Relaxed point defects in CsSnSbTe3 (P3m1)

Each is one defect in a periodic cell, named by the atoms that it adds and removes. Nearby atoms may have rearranged, and its site needn't be the most stable one. Unless it was free, the lattice is the bulk crystal's, which may come from another functional.

One Te vacancy (Cs12Sb12Sn12Te35), relaxed in r2SCAN+rVV10:
71
Lattice="0 0 12.6775 13.4132 7.7441 0 -13.4132 7.7441 0" pbc="T T T"
Te -2.251 3.89 0.045
Te 2.239 3.915 0.027
Te 6.73 3.89 0.045
Te -6.695 3.87 0.081
Te -13.344 7.758 0.068
Te -9.004 7.758 0.068
Te -4.492 7.763 0.065
Te -0.004 7.762 0.067
Te 4.483 7.762 0.067
Te 8.971 7.763 0.065
Te -2.24 11.614 0.081
Te 2.239 11.634 0.068
Sb 2.239 14.093 1.58
Sb -2.264 6.415 1.709
Sb 6.743 6.415 1.709
Sb -4.422 2.606 1.769
Sb -0.127 10.313 1.831
Sb 4.606 10.313 1.831
Sb -4.513 10.35 1.769
Sb 0.506 2.581 1.926
Sb 3.973 2.581 1.926
Sb -6.746 6.529 1.904
Sb 11.225 6.529 1.904
Sb 2.239 6.582 1.878
Te -2.172 1.309 3.513
Te -8.905 5.149 3.536
Te 0.039 5.14 3.488
Te 4.44 5.14 3.488
Te -4.472 5.192 3.488
Te 8.951 5.192 3.488
Te -2.248 9.041 3.5
Te 2.239 9.028 3.532
Te 6.727 9.041 3.5
Te -6.762 9.054 3.513
Te -0.03 12.893 3.536
Cs 2.239 3.825 6.226
Cs -13.359 7.773 6.238
Cs -8.989 7.773 6.238
Cs -6.675 3.869 6.295
Cs -2.274 3.886 6.274
Cs -0.022 7.736 6.279
Cs 4.501 7.736 6.279
Cs -4.47 7.765 6.27
Cs 8.949 7.765 6.27
Cs -6.66 11.63 6.274
Cs -2.259 11.613 6.295
Cs 2.239 11.583 6.293
Te 0 2.606 8.977
Te 4.479 2.606 8.977
Te 2.239 6.443 9
Te -11.174 6.46 8.991
Te -6.724 6.482 8.975
Te -2.237 6.454 9.038
Te 6.716 6.454 9.038
Te 11.203 6.482 8.975
Te -0.003 10.338 9.035
Te 4.482 10.338 9.035
Te -4.478 10.313 9.05
Te 8.957 10.313 9.05
Sn -8.924 5.209 10.635
Sn -0.06 5.178 10.598
Sn 4.539 5.178 10.598
Sn -11.174 9.028 10.613
Sn -6.714 9 10.602
Sn 2.239 9.022 10.597
Sn 11.193 9 10.602
Sn -0.01 12.953 10.635
Sn -4.406 5.126 10.738
Sn -2.239 9.075 10.717
Sn 6.718 9.075 10.717
Sn -4.528 12.87 10.738
